Relaxed structures from a DFT study of these cases:
- WCl5 adsorbed on a full inhibitor layer of (dimethylamino)trimethylsilane (bound by SiMe3(NMe2) + H* → SiC3H9* + C2H7N; 2.8 per nm²) on amorphous SiO2 with 4.1 OH per nm²
- the reaction O-[C3H9Si]* + WCl5 → O-WCl4* + [C3H9Si]Cl at a full inhibitor layer of (dimethylamino)trimethylsilane (bound by SiMe3(NMe2) + H* → SiC3H9* + C2H7N; 2.8 per nm²) on amorphous SiO2 with 4.1 OH per nm²
- the reaction O-H* + WCl5 → O-WCl4* + HCl at a full inhibitor layer of (dimethylamino)trimethylsilane (bound by SiMe3(NMe2) + H* → SiC3H9* + C2H7N; 2.8 per nm²) on amorphous SiO2 with 4.1 OH per nm²
- WCl5 adsorbed on a full inhibitor layer of (dimethylamino)trimethylsilane (bound by SiMe3(NMe2) + H* → SiC3H9* + C2H7N; 2.8 per nm²), less one molecule per cell, on amorphous SiO2 with 4.1 OH per nm²
- the reaction O-H* + WCl5 → O-WCl4* + HCl at a full inhibitor layer of (dimethylamino)trimethylsilane (bound by SiMe3(NMe2) + H* → SiC3H9* + C2H7N; 2.8 per nm²), less one molecule per cell, on amorphous SiO2 with 4.1 OH per nm²
- the reaction O-[C3H9Si]* + WCl5 → O-WCl4* + [C3H9Si]Cl at a full inhibitor layer of (dimethylamino)trimethylsilane (bound by SiMe3(NMe2) + H* → SiC3H9* + C2H7N; 2.8 per nm²), less one molecule per cell, on amorphous SiO2 with 4.1 OH per nm²

They can include metastable forms and reference structures, such as a clean host or a free molecule. Learned potentials proposed many of the starting structures, and made any amorphous part.

A slab (C12Cl5H44O60Si33W, net moment 1 μB), relaxed in r2SCAN+rVV10 with the first 34 atoms held:
155
Lattice="12.0481 0 0 -0.1842 12.0409 0 0 0 30" pbc="T T F"
H 6.495 8.504 6
H 1.397 2.37 6.221
H 5.891 4.253 6.189
H 11.44 11.547 6.235
O 0.269 11.591 6.618
O 0.771 2.226 6.933
O 8.161 3.645 7.092
H 10.633 4.226 7.212
Si 6.606 3.958 7.436
Si 6.571 8.685 7.449
Si 0.771 0.764 7.654
O 7.192 10.182 7.744
H 2.94 4.14 7.884
Si 9.444 3.98 8.027
O 5.941 2.668 8.148
O 7.549 7.546 8.092
O 5.076 8.57 8.086
O 2.237 0.405 8.21
O 6.488 5.182 8.481
O 9.145 0.083 8.704
O 11.695 0.874 8.784
O 9.067 5.368 8.81
O 3.884 10.753 8.875
O 9.703 2.679 8.951
Si 7.654 6.183 8.968
Si 7.948 10.878 9.001
Si 3.326 0.06 9.346
Si 10.2 1.178 9.301
Si 4.285 9.267 9.312
O 8.806 9.659 9.647
O 2.968 8.441 9.835
O 6.863 11.426 10.101
O 5.329 9.28 10.562
O 2.308 11.819 10.685
Si 3.007 4.294 9.338
O 2.959 5.886 9.506
O 4.474 1.168 9.67
Si 5.376 2.52 9.683
O 4.387 3.754 9.991
O 1.805 3.562 10.154
O 7.306 6.363 10.544
Si 2.825 7.031 10.611
O 10.348 1.089 10.907
O 6.524 2.633 10.863
Si 9.261 9.463 11.176
O 1.41 6.766 11.387
O 10.75 9.998 11.391
O 9.07 7.916 11.506
O 4.135 7.04 11.585
O 11.782 3.237 11.653
Si 1.353 3.301 11.691
Si 7.142 11.429 11.711
O 9.078 3.139 11.784
Si 7.733 7.097 11.917
Si 4.991 8.399 11.915
Si 10.487 2.317 11.968
Si 7.639 2.424 12.041
Si 2 0.298 12.12
O 7.895 0.834 12.111
O 8.261 10.348 12.077
O 2.036 1.925 12.241
O 0.296 11.883 12.313
O 6.451 7.972 12.462
O 1.848 4.545 12.646
Si 11.463 10.594 12.708
O 5.938 11.108 12.746
Si 1.267 6.063 12.866
O 4.005 9.23 12.896
O 0.403 9.389 13.145
O 8.183 6.19 13.175
O 2.723 11.6 13.229
H 4.549 4.795 13.262
O 10.703 1.758 13.46
O 7.291 2.787 13.608
O 11.931 5.864 13.701
O 1.994 7.21 13.779
O 10.388 11.155 13.787
H 6.197 4.76 13.902
Si 3.333 10.277 13.937
C 5.19 5.125 14.086
H 5.213 6.215 14.084
O 8.963 8.537 14.199
Si 1.146 8.524 14.29
H 8.332 9.237 14.439
Si 5.927 11.205 14.383
Si 10.363 0.565 14.511
Si 8.597 7.004 14.549
O 6.263 0.713 14.758
O 8.826 0.883 14.941
Si 7.475 1.749 14.859
H 3.445 2.491 14.889
H 1.149 2.743 14.915
O 2.263 9.516 14.889
O 4.468 10.805 14.923
O 9.894 6.315 15.197
Si 11.484 6.456 15.185
O 6.957 10.234 15.157
O -0.016 8.002 15.273
O 7.377 7.005 15.594
H 2.439 0.168 15.662
Si 4.466 4.526 15.667
H 2.206 5.398 15.674
O 11.268 0.543 15.817
H 4.863 2.048 15.83
C 4.032 2.741 15.779
H 11.795 3.36 15.795
C 0.712 2.865 15.909
H 5.186 7.968 15.887
H 7.213 6.246 16.162
H 3.332 6.644 16.227
O 7.227 2.492 16.3
C 3.097 5.582 16.271
H 1.345 3.533 16.485
O 0.032 5.762 16.501
C 1.941 0.121 16.63
Si 0.443 1.217 16.712
H 3.406 2.575 16.654
C 5.259 8.507 16.831
Si 6.607 9.795 16.78
H 1.498 11.121 16.834
H 8.861 8.76 16.867
H 4.302 8.992 17.034
Cl 9.483 3.962 17.258
Cl 5.916 4.98 17.254
H 2.852 5.313 17.299
H 4.909 11.524 17.341
H 2.671 0.429 17.385
H 6.733 0.121 17.475
H 1.443 8.348 17.483
C 8.252 9.38 17.521
H 5.445 7.772 17.617
C 5.929 11.287 17.643
H 8.8 10.306 17.719
W 7.478 3.025 18.058
Si 0.164 6.291 18.091
H 10.509 8.057 18.168
H 9.734 6.475 18.346
C 1.466 7.621 18.298
H 2.485 7.25 18.392
C 11.984 1.311 18.491
H 8.136 8.851 18.47
C 10.609 7.067 18.616
H 11.157 1.997 18.658
H 5.926 11.114 18.723
H 1.489 4.302 18.828
H 11.682 0.323 18.851
Cl 8.606 1.284 18.937
Cl 5.471 2.211 18.896
H 0.783 1.639 19.099
H 11.81 4.09 19.123
C 0.576 4.815 19.139
H 1.232 8.167 19.218
H 10.604 7.203 19.701
Cl 7.661 4.464 19.834
H 0.719 5.136 20.175

A slab (C9Cl4H35O60Si32W, net moment 1 μB), relaxed in r2SCAN+rVV10 with the first 34 atoms held:
141
Lattice="12.0481 0 0 -0.1842 12.0409 0 0 0 30" pbc="T T F"
H 6.495 8.504 6
H 1.397 2.37 6.221
H 5.891 4.253 6.189
H 11.44 11.547 6.235
O 0.269 11.591 6.618
O 0.771 2.226 6.933
O 8.161 3.645 7.092
H 10.633 4.226 7.212
Si 6.606 3.958 7.436
Si 6.571 8.685 7.449
Si 0.771 0.764 7.654
O 7.192 10.182 7.744
H 2.94 4.14 7.884
Si 9.444 3.98 8.027
O 5.941 2.668 8.148
O 7.549 7.546 8.092
O 5.076 8.57 8.086
O 2.237 0.405 8.21
O 6.488 5.182 8.481
O 9.145 0.083 8.704
O 11.695 0.874 8.784
O 9.067 5.368 8.81
O 3.884 10.753 8.875
O 9.703 2.679 8.951
Si 7.654 6.183 8.968
Si 7.948 10.878 9.001
Si 3.326 0.06 9.346
Si 10.2 1.178 9.301
Si 4.285 9.267 9.312
O 8.806 9.659 9.647
O 2.968 8.441 9.835
O 6.863 11.426 10.101
O 5.329 9.28 10.562
O 2.308 11.819 10.685
Si 3.009 4.294 9.331
O 2.998 5.889 9.478
O 4.474 1.163 9.666
Si 5.362 2.519 9.663
O 4.38 3.747 9.989
O 1.802 3.57 10.141
O 7.312 6.386 10.537
Si 2.85 7.024 10.588
O 6.547 2.644 10.782
O 10.349 1.098 10.907
Si 9.234 9.471 11.19
O 1.419 6.779 11.32
O 10.71 10.037 11.428
O 11.777 3.249 11.612
O 4.142 7.036 11.584
O 9.061 7.931 11.571
Si 1.349 3.3 11.677
Si 7.129 11.461 11.72
O 9.073 3.168 11.783
Si 10.483 2.345 11.946
Si 7.728 7.079 11.932
Si 4.998 8.39 11.918
Si 7.624 2.454 11.974
Si 2.016 0.29 12.134
O 7.915 0.869 12.06
O 8.214 10.343 12.089
O 2.022 1.918 12.223
O 0.319 11.858 12.359
O 6.453 7.964 12.478
O 1.814 4.556 12.622
Si 1.232 6.075 12.78
Si 11.425 10.616 12.752
O 5.947 11.232 12.814
O 4.032 9.24 12.899
O 8.125 6.08 13.137
O 0.289 9.375 13.239
O 2.759 11.601 13.244
O 10.714 1.807 13.446
O 7.119 2.842 13.481
O 11.807 5.95 13.453
O 1.944 7.186 13.75
O 10.346 11.221 13.814
Si 3.359 10.268 13.955
O 8.796 8.329 14.337
Si 1.109 8.487 14.311
H 8.115 9.015 14.382
Si 10.252 0.649 14.479
Si 5.93 11.309 14.457
Si 8.519 6.753 14.58
O 8.694 1.012 14.789
Si 7.348 1.881 14.765
O 6.143 0.83 14.897
O 2.246 9.503 14.859
Si 11.49 6.331 15.027
O 4.509 10.751 14.968
O 9.901 6.163 15.19
O 7.105 10.446 15.161
H 1.806 1.27 15.262
O -0.025 7.874 15.296
O 7.301 6.418 15.592
O 10.982 0.696 15.882
H 1.128 2.793 15.857
O 7.295 2.853 16.114
O 0.245 5.423 16.089
C 1.482 1.805 16.161
H 3.034 6.776 16.327
H 9.787 9.775 16.393
H 7.552 6.28 16.513
H 1.023 10.664 16.602
H 5.862 8.164 16.704
H 2.361 1.939 16.79
Si 7.358 10.123 16.809
Si 0.145 0.828 16.997
H 2.098 8.11 17.022
H 9.065 8.291 16.998
C 9.041 9.377 17.083
C 2.421 7.081 17.179
H 8.343 0.339 17.407
C 5.98 9.016 17.377
H 5.029 9.552 17.409
Si 1.005 5.911 17.509
C 0.555 11.166 17.45
H 6.575 0.23 17.599
Cl 4.828 2.19 17.709
W 6.763 3.455 17.737
C 7.333 11.737 17.724
H 2.547 4.004 17.786
H 11.784 10.539 17.807
Cl 8.65 4.813 17.999
Cl 5.469 5.284 17.951
H 3.072 7.085 18.059
H 11.33 7.599 18.06
H 9.347 9.633 18.102
H 10.968 2.6 18.243
H 1.303 11.222 18.246
C 1.706 4.414 18.347
H 6.187 8.627 18.378
C 11.388 1.619 18.478
H 0.971 3.625 18.491
C 11.792 6.759 18.584
H 10.563 0.98 18.808
H 7.456 11.547 18.793
H 11 6.079 18.903
H 0.023 1.73 19.322
H 2.083 4.707 19.331
H 0.225 7.156 19.482
Cl 7.329 2.487 19.689

A slab (C9Cl5H36O60Si32W, net moment 1 μB), relaxed in r2SCAN+rVV10 with the first 34 atoms held:
143
Lattice="12.0481 0 0 -0.1842 12.0409 0 0 0 27.5" pbc="T T F"
H 6.495 8.504 6
H 1.397 2.37 6.221
H 5.891 4.253 6.189
H 11.44 11.547 6.235
O 0.269 11.591 6.618
O 0.771 2.226 6.933
O 8.161 3.645 7.092
H 10.633 4.226 7.212
Si 6.606 3.958 7.436
Si 6.571 8.685 7.449
Si 0.771 0.764 7.654
O 7.192 10.182 7.743
H 2.94 4.14 7.884
Si 9.444 3.98 8.027
O 5.941 2.668 8.148
O 7.549 7.546 8.092
O 5.076 8.57 8.086
O 2.237 0.405 8.21
O 6.488 5.182 8.481
O 9.145 0.083 8.704
O 11.695 0.874 8.784
O 9.067 5.368 8.81
O 3.884 10.753 8.875
O 9.703 2.679 8.951
Si 7.654 6.183 8.968
Si 7.948 10.878 9
Si 3.326 0.06 9.347
Si 10.2 1.178 9.301
Si 4.285 9.267 9.312
O 8.806 9.659 9.647
O 2.968 8.441 9.835
O 6.863 11.426 10.101
O 5.329 9.28 10.562
O 2.308 11.819 10.685
Si 3.017 4.303 9.33
O 3.037 5.899 9.466
O 4.473 1.161 9.663
Si 5.364 2.514 9.664
O 4.379 3.741 9.99
O 1.8 3.624 10.159
O 7.262 6.467 10.501
Si 2.853 7.023 10.578
O 6.541 2.637 10.784
O 10.33 1.085 10.907
Si 9.212 9.472 11.208
O 1.404 6.783 11.271
O 11.734 3.254 11.544
O 10.692 10.005 11.488
O 4.126 7.047 11.598
Si 1.297 3.325 11.672
O 9.001 7.95 11.694
Si 7.118 11.466 11.725
O 9.054 3.167 11.769
Si 10.46 2.344 11.933
Si 7.653 7.081 11.924
Si 4.964 8.414 11.923
Si 7.609 2.449 11.988
Si 1.988 0.311 12.117
O 7.906 0.867 12.072
O 8.21 10.358 12.095
O 1.985 1.943 12.211
O 0.288 11.878 12.313
O 6.405 7.968 12.53
O 1.667 4.585 12.658
Si 1.148 6.129 12.74
Si 11.412 10.652 12.784
O 5.944 11.202 12.815
O 3.992 9.267 12.886
O 7.944 5.915 12.994
O 2.71 11.614 13.239
O 11.663 6.152 13.307
O 0.296 9.43 13.296
O 10.734 1.847 13.435
O 7.118 2.84 13.483
O 1.905 7.196 13.713
O 10.373 11.283 13.871
Si 3.342 10.302 13.955
Si 1.144 8.51 14.326
Si 10.301 0.734 14.533
Si 5.941 11.299 14.464
Si 8.253 6.157 14.571
O 9.575 7.118 14.63
Si 11.118 6.697 14.75
Si 7.353 1.916 14.819
H 5.13 4.733 14.83
H 6.461 7.445 14.755
O 6.178 0.818 14.871
O 8.749 1.102 14.853
H 4.263 3.19 14.887
O 2.282 9.494 14.891
O 4.49 10.793 14.949
O 7.047 10.423 15.237
O 6.953 6.803 15.279
O 0.002 7.891 15.302
H 1.977 0.428 15.372
O 8.741 4.836 15.363
C 4.622 4.027 15.492
H 8.132 4.152 15.736
O 11.152 0.863 15.876
H 3.75 4.536 15.91
H 10.325 4.997 15.902
O 11.188 5.5 15.89
O 7.176 2.894 16.099
H 11.132 9.969 16.129
Cl 1.106 3.45 16.347
C 1.88 0.275 16.448
H 9.2 8.745 16.577
H 2.254 11.415 16.709
H 2.364 1.12 16.937
Si 5.748 3.451 16.853
Si 7.206 10.201 16.907
Si 0.103 0.112 16.989
Cl 2.11 6.417 17.14
H 5.056 8.975 17.142
C 11.455 10.372 17.087
H 4.796 1.188 17.185
H 7.831 7.836 17.226
C 8.355 8.789 17.262
H 8.871 12.021 17.302
H 6.646 5.686 17.429
H 7.414 0.582 17.509
H 0.22 9.742 17.456
C 5.538 9.817 17.644
H 4.849 10.663 17.609
W 0.281 5.073 17.722
C 7.878 11.761 17.672
C 5.001 2.053 17.819
H 10.621 10.261 17.782
C 6.286 4.818 17.981
Cl 10.428 3.811 18.197
H 4.051 2.383 18.251
H 8.753 8.913 18.273
Cl 11.283 6.929 18.52
H 5.644 1.737 18.644
H 5.436 5.143 18.587
C 11.938 0.829 18.686
H 7.075 4.484 18.659
H 5.675 9.539 18.693
H 0.322 1.82 18.809
H 7.955 11.613 18.754
H 10.89 0.875 18.988
H 0.404 0.156 19.381
Cl 1.339 4.407 19.604

A slab (C9Cl5H36O60Si32W, net moment 1 μB), relaxed in r2SCAN+rVV10 with the first 34 atoms held:
143
Lattice="12.0481 0 0 -0.1842 12.0409 0 0 0 27.5" pbc="T T F"
H 6.495 8.504 6
H 1.397 2.37 6.221
H 5.891 4.253 6.189
H 11.44 11.547 6.235
O 0.269 11.591 6.618
O 0.771 2.226 6.933
O 8.161 3.645 7.092
H 10.633 4.226 7.212
Si 6.606 3.958 7.436
Si 6.571 8.685 7.449
Si 0.771 0.764 7.654
O 7.192 10.182 7.743
H 2.94 4.14 7.884
Si 9.444 3.98 8.027
O 5.941 2.668 8.148
O 7.549 7.546 8.092
O 5.076 8.57 8.086
O 2.237 0.405 8.21
O 6.488 5.182 8.481
O 9.145 0.083 8.704
O 11.695 0.874 8.784
O 9.067 5.368 8.81
O 3.884 10.753 8.875
O 9.703 2.679 8.951
Si 7.654 6.183 8.968
Si 7.948 10.878 9
Si 3.326 0.06 9.347
Si 10.2 1.178 9.301
Si 4.285 9.267 9.312
O 8.806 9.659 9.647
O 2.968 8.441 9.835
O 6.863 11.426 10.101
O 5.329 9.28 10.562
O 2.308 11.819 10.685
Si 3.013 4.303 9.33
O 3.036 5.899 9.463
O 4.472 1.161 9.661
Si 5.358 2.515 9.659
O 4.375 3.74 9.992
O 1.796 3.62 10.155
O 7.291 6.452 10.517
Si 2.857 7.023 10.578
O 6.54 2.634 10.769
O 10.34 1.093 10.906
Si 9.222 9.474 11.204
O 1.412 6.787 11.274
O 10.708 10.009 11.466
O 11.738 3.274 11.562
O 4.137 7.043 11.591
O 9.048 3.178 11.739
Si 1.305 3.332 11.675
O 9.014 7.958 11.701
Si 7.123 11.465 11.719
Si 10.455 2.365 11.917
Si 7.672 7.081 11.944
Si 4.971 8.412 11.922
Si 7.609 2.455 11.968
Si 2.002 0.304 12.131
O 7.901 0.871 12.077
O 8.219 10.365 12.087
O 1.974 1.938 12.207
O 0.319 11.834 12.371
O 6.413 7.97 12.528
O 1.703 4.593 12.649
Si 1.177 6.14 12.751
Si 11.391 10.63 12.795
O 5.933 11.185 12.785
O 3.989 9.263 12.88
O 7.981 5.958 13.055
O 2.763 11.647 13.252
O 10.693 1.858 13.421
O 11.719 6.154 13.354
O 0.198 9.382 13.369
O 7.11 2.865 13.455
O 1.943 7.227 13.704
O 10.291 11.283 13.808
Si 3.359 10.305 13.953
Si 1.138 8.506 14.353
Si 5.95 11.297 14.43
Si 10.238 0.719 14.48
H 4.395 3.204 14.476
H 5.125 4.807 14.622
Si 8.329 6.187 14.632
O 9.691 7.069 14.719
O 6.131 0.825 14.794
Si 7.301 1.93 14.785
H 6.64 7.616 14.814
O 8.707 1.131 14.858
Si 11.225 6.592 14.867
O 2.26 9.54 14.871
H 0.6 3.265 14.968
O 4.529 10.739 14.958
C 4.586 4.028 15.168
O 7.126 10.489 15.163
H 1.844 2.035 15.255
O 7.087 6.947 15.346
O 8.694 4.831 15.424
O 0.12 7.816 15.413
H 3.615 4.43 15.462
C 1.128 2.705 15.741
H 8.017 4.191 15.729
O 11.121 0.747 15.808
O 11.396 5.393 15.933
H 10.602 4.849 16.031
O 7.042 2.888 16.067
H 1.687 3.428 16.338
H 9.933 10.075 16.379
H 9.19 8.481 16.529
Si 5.542 3.443 16.654
Cl 3.206 6.887 16.721
Si 12.004 1.737 16.809
Si 7.502 10.279 16.794
H 4.471 1.208 16.859
C 9.178 9.498 16.918
H 9.989 3.167 17.104
H 6.11 8.247 17.139
H 1.63 0.036 17.422
H 8.583 0.496 17.364
H 6.392 5.668 17.358
H 6.823 0.463 17.532
C 4.631 2.069 17.511
H 5.187 9.721 17.473
C 6.165 9.244 17.576
C 7.551 11.923 17.672
H 3.648 2.446 17.808
C 10.79 2.797 17.75
C 5.992 4.783 17.856
C 0.889 0.626 17.965
H 9.476 9.466 17.97
H 11.281 3.656 18.213
H 5.138 1.733 18.418
H 5.115 5.084 18.435
Cl 2.055 9.378 18.371
H 10.311 2.213 18.54
H 0.035 11.972 18.477
H 6.741 4.414 18.561
W 2.028 7.09 18.605
H 6.367 9.129 18.645
H 1.417 1.205 18.728
H 7.65 11.732 18.745
Cl 11.866 7.086 18.825
Cl 2.084 4.776 18.869
Cl 3.309 7.279 20.43

A slab (C9H36O60Si32), relaxed in r2SCAN+rVV10 with the first 34 atoms held:
137
Lattice="12.0481 0 0 -0.1842 12.0409 0 0 0 27.5" pbc="T T F"
H 6.495 8.504 6
H 1.397 2.37 6.221
H 5.891 4.253 6.189
H 11.44 11.547 6.235
O 0.269 11.591 6.618
O 0.771 2.226 6.933
O 8.161 3.645 7.092
H 10.633 4.226 7.212
Si 6.606 3.958 7.436
Si 6.571 8.685 7.449
Si 0.771 0.764 7.654
O 7.192 10.182 7.743
H 2.94 4.14 7.884
Si 9.444 3.98 8.027
O 5.941 2.668 8.148
O 7.549 7.546 8.092
O 5.076 8.57 8.086
O 2.237 0.405 8.21
O 6.488 5.182 8.481
O 9.145 0.083 8.704
O 11.695 0.874 8.784
O 9.067 5.368 8.81
O 3.884 10.753 8.875
O 9.703 2.679 8.951
Si 7.654 6.183 8.968
Si 7.948 10.878 9
Si 3.326 0.06 9.347
Si 10.2 1.178 9.301
Si 4.285 9.267 9.312
O 8.806 9.659 9.647
O 2.968 8.441 9.835
O 6.863 11.426 10.101
O 5.329 9.28 10.562
O 2.308 11.819 10.685
Si 3.014 4.302 9.327
O 3.042 5.898 9.452
O 4.471 1.161 9.661
Si 5.356 2.515 9.656
O 4.374 3.74 9.991
O 1.796 3.616 10.149
O 7.289 6.453 10.515
Si 2.86 7.019 10.568
O 6.543 2.637 10.758
O 10.337 1.099 10.907
Si 9.212 9.479 11.212
O 1.414 6.774 11.259
O 10.692 10.013 11.502
O 11.739 3.275 11.556
O 4.138 7.038 11.585
O 9.042 3.187 11.745
Si 1.307 3.325 11.669
O 9.007 7.961 11.704
Si 7.114 11.476 11.719
Si 10.452 2.374 11.916
Si 7.671 7.078 11.943
Si 4.971 8.405 11.919
Si 7.601 2.463 11.965
Si 1.994 0.294 12.13
O 7.9 0.88 12.072
O 8.202 10.367 12.091
O 1.971 1.929 12.201
O 0.309 11.832 12.373
O 6.41 7.962 12.531
O 1.718 4.582 12.642
Si 1.185 6.129 12.737
Si 11.379 10.64 12.827
O 5.915 11.216 12.781
O 3.991 9.256 12.878
O 7.986 5.95 13.046
O 11.728 6.134 13.333
O 2.741 11.623 13.256
O 10.689 1.878 13.424
O 7.07 2.877 13.439
O 0.182 9.396 13.418
O 1.945 7.223 13.685
O 10.298 11.316 13.847
Si 3.352 10.286 13.955
Si 1.133 8.482 14.363
Si 5.927 11.325 14.427
Si 10.209 0.762 14.493
Si 8.352 6.159 14.62
H 4.243 3.525 14.67
O 9.714 7.035 14.717
O 6.084 0.852 14.804
O 8.664 1.152 14.829
Si 7.258 1.953 14.776
H 5.199 5.009 14.784
H 6.631 7.548 14.816
H 1.888 1.807 14.937
Si 11.244 6.539 14.859
O 2.27 9.504 14.883
O 4.519 10.74 14.956
O 7.122 10.535 15.146
H 0.804 3.191 15.173
C 4.609 4.291 15.359
O 8.723 4.79 15.388
O 7.116 6.912 15.353
O 0.134 7.759 15.415
C 1.37 2.41 15.686
H 8.045 4.161 15.713
H 3.736 4.821 15.751
O 11.024 0.86 15.856
H 10.568 4.778 15.926
O 11.389 5.293 15.876
O 7.027 2.918 16.058
H 2.133 2.908 16.287
H 9.284 8.623 16.324
H 9.972 10.244 16.383
H 1.342 11.295 16.558
Si 5.61 3.555 16.742
Si 0.263 1.376 16.762
C 9.23 9.582 16.835
Si 7.534 10.318 16.764
H 4.403 1.39 16.931
H 6.186 8.252 17.111
H 8.551 0.559 17.351
C 0.961 11.902 17.383
H 6.795 0.46 17.533
H 6.731 5.64 17.472
H 5.251 9.708 17.486
C 4.675 2.201 17.61
C 6.238 9.244 17.559
C 7.545 11.954 17.662
H 11.121 3.272 17.825
H 9.517 9.428 17.88
H 1.999 0.134 18.01
H 3.752 2.615 18.027
C 6.197 4.824 17.961
H 0.296 11.272 17.979
C 11.616 2.364 18.177
H 5.247 1.783 18.441
H 5.346 5.26 18.491
H 6.467 9.117 18.621
H 10.889 1.777 18.742
H 6.857 4.372 18.705
H 7.66 11.757 18.732
H 0.357 2.671 18.867

A slab (C9H36O60Si32), relaxed in r2SCAN+rVV10 with the first 34 atoms held:
137
Lattice="12.0481 0 0 -0.1842 12.0409 0 0 0 27.5" pbc="T T F"
H 6.495 8.504 6
H 1.397 2.37 6.221
H 5.891 4.253 6.189
H 11.44 11.547 6.235
O 0.269 11.591 6.618
O 0.771 2.226 6.933
O 8.161 3.645 7.092
H 10.633 4.226 7.212
Si 6.606 3.958 7.436
Si 6.571 8.685 7.449
Si 0.771 0.764 7.654
O 7.192 10.182 7.743
H 2.94 4.14 7.884
Si 9.444 3.98 8.027
O 5.941 2.668 8.148
O 7.549 7.546 8.092
O 5.076 8.57 8.086
O 2.237 0.405 8.21
O 6.488 5.182 8.481
O 9.145 0.083 8.704
O 11.695 0.874 8.784
O 9.067 5.368 8.81
O 3.884 10.753 8.875
O 9.703 2.679 8.951
Si 7.654 6.183 8.968
Si 7.948 10.878 9
Si 3.326 0.06 9.347
Si 10.2 1.178 9.301
Si 4.285 9.267 9.312
O 8.806 9.659 9.647
O 2.968 8.441 9.835
O 6.863 11.426 10.101
O 5.329 9.28 10.562
O 2.308 11.819 10.685
Si 3.013 4.302 9.327
O 3.039 5.897 9.451
O 4.47 1.161 9.662
Si 5.355 2.515 9.656
O 4.373 3.74 9.992
O 1.796 3.614 10.148
O 7.306 6.446 10.52
Si 2.862 7.019 10.567
O 6.541 2.635 10.759
O 10.34 1.101 10.907
Si 9.203 9.476 11.216
O 1.413 6.774 11.258
O 10.683 10.016 11.509
O 11.74 3.277 11.563
O 4.135 7.035 11.585
O 9.042 3.189 11.747
Si 1.308 3.323 11.668
O 9.01 7.96 11.718
Si 7.112 11.48 11.715
Si 10.451 2.375 11.917
Si 4.976 8.4 11.92
Si 7.602 2.462 11.963
Si 7.668 7.078 11.954
Si 1.994 0.292 12.129
O 7.908 0.88 12.071
O 8.192 10.367 12.094
O 1.971 1.927 12.201
O 0.309 11.83 12.375
O 6.414 7.966 12.511
O 1.723 4.58 12.641
Si 1.191 6.126 12.733
Si 11.378 10.639 12.83
O 5.895 11.245 12.76
O 3.989 9.258 12.87
O 7.983 5.939 13.05
O 11.733 6.128 13.335
O 2.738 11.621 13.258
O 10.685 1.876 13.425
O 7.067 2.87 13.439
O 0.182 9.393 13.42
O 1.946 7.22 13.685
O 10.307 11.315 13.862
Si 3.355 10.282 13.95
Si 1.138 8.481 14.361
Si 5.915 11.341 14.402
Si 10.209 0.763 14.496
Si 8.413 6.044 14.607
H 4.328 3.568 14.661
O 6.073 0.862 14.809
O 8.661 1.137 14.835
Si 7.261 1.946 14.773
H 5.227 5.086 14.82
O 9.732 6.977 14.761
H 1.938 1.717 14.915
Si 11.279 6.518 14.872
O 2.275 9.501 14.882
O 4.522 10.741 14.952
H 0.866 3.115 15.111
O 7.135 10.565 15.09
O 8.88 4.617 15.226
C 4.661 4.331 15.369
O 7.142 6.695 15.373
O 0.143 7.759 15.42
C 1.421 2.341 15.647
H 8.205 4.051 15.655
H 3.765 4.816 15.768
O 11.017 0.882 15.865
H 10.714 4.679 15.858
O 11.479 5.276 15.886
O 7.06 2.907 16.066
H 9.381 8.702 16.139
H 2.185 2.847 16.24
H 7.255 7.068 16.25
H 9.956 10.337 16.421
H 5.768 8.468 16.539
H 1.256 11.203 16.515
Si 0.295 1.346 16.741
Si 5.661 3.58 16.741
Si 7.511 10.249 16.684
C 9.238 9.586 16.759
H 4.377 1.463 16.93
C 6.234 9.042 17.342
C 0.948 11.841 17.347
H 8.365 0.492 17.419
H 6.62 0.248 17.594
C 4.693 2.253 17.615
H 7.245 5.243 17.684
C 7.411 11.81 17.696
H 11.336 3.328 17.846
H 9.494 9.328 17.791
H 5.429 9.581 17.845
H 2.031 0.042 17.922
C 6.283 4.825 17.985
H 0.287 11.255 17.99
H 3.793 2.695 18.055
H 5.578 5.651 18.1
H 6.66 8.35 18.076
C 11.726 2.361 18.173
H 5.266 1.804 18.428
H 10.934 1.836 18.713
H 7.545 11.562 18.753
H 0.486 2.56 18.882
H 6.421 4.363 18.965
